Relaxed crystal structures

Bi2GeWO8 (P-1), relaxed in r2SCAN:
{"group": "P-1", "cell": {"a": 6.409, "b": 4.806, "c": 5.458, "alpha": 89.96, "beta": 101.16, "gamma": 66.91}, "sites": [["Bi", "2i", 0.0083, 0.2574, 0.2424], ["Ge", "1d", 0.5, 0, 0], ["W", "1h", 0.5, 0.5, 0.5], ["O", "2i", 0.3994, 0.8091, 0.7185], ["O", "2i", 0.6064, 0.1986, 0.7824], ["O", "2i", 0.198, 0.3038, 0.9533], ["O", "2i", 0.8031, 0.5038, 0.5497]]}

Bi2GeTeO8 (P2/c), relaxed in r2SCAN:
{"group": "P2/c", "cell": {"a": 5.394, "b": 4.811, "c": 11.605, "beta": 101.82}, "sites": [["Bi", "2f", 0.5, 1.0159, 0.25], ["Bi", "2e", 0, 0.522, 0.25], ["Ge", "2a", 0, 0, 0], ["Te", "2b", 0.5, 0.5, 0], ["O", "4g", 0.2578, 0.7888, 0.939], ["O", "4g", 0.7561, 0.2915, 0.4417], ["O", "4g", 0.8913, 0.1409, 0.8506], ["O", "4g", 0.3955, 0.6594, 0.3462]]}

Bi2GeTeO8 (P2/c), relaxed in r2SCAN:
{"group": "P2/c", "cell": {"a": 5.459, "b": 11.926, "c": 5.056, "beta": 93.13}, "sites": [["Bi", "2e", 0, 0.6032, 0.25], ["Bi", "2f", 0.5, 0.8285, 0.25], ["Ge", "2f", 0.5, 0.3854, 0.25], ["Te", "2e", 0, 0.0831, 0.25], ["O", "4g", 0.2054, 0.0398, -0.0333], ["O", "4g", 0.1797, 0.1899, 0.4394], ["O", "4g", 0.2466, 0.4541, 0.3935], ["O", "4g", 0.3569, 0.3076, 0.9857]]}

Bi2GeTeO8 (I-4), relaxed in r2SCAN:
{"group": "I-4", "cell": {"a": 5.233, "c": 11.493}, "sites": [["Bi", "2b", 0, 0, 0.5], ["Bi", "2c", 0, 0.5, 0.25], ["Ge", "2a", 0, 0, 0], ["Te", "2d", 0, 0.5, 0.75], ["O", "8g", 0.168, 0.7685, 0.085], ["O", "8g", 0.8445, 0.7587, 0.6695]]}

Bi2GeTeO8 (C2), relaxed in r2SCAN:
{"group": "C2", "cell": {"a": 7.116, "b": 11.295, "c": 5.715, "beta": 137.17}, "sites": [["Bi", "2a", 0, 0.63, 0], ["Bi", "2b", 0, 0.8395, 0.5], ["Ge", "2b", 0, 0.3673, 0.5], ["Te", "2a", 0, 0.066, 0], ["O", "4c", 0.8186, 0.0319, 0.5549], ["O", "4c", 0.2452, 0.186, 0.1039], ["O", "4c", 0.2803, 0.9471, 0.1027], ["O", "4c", 0.7479, 0.777, 0.5902]]}
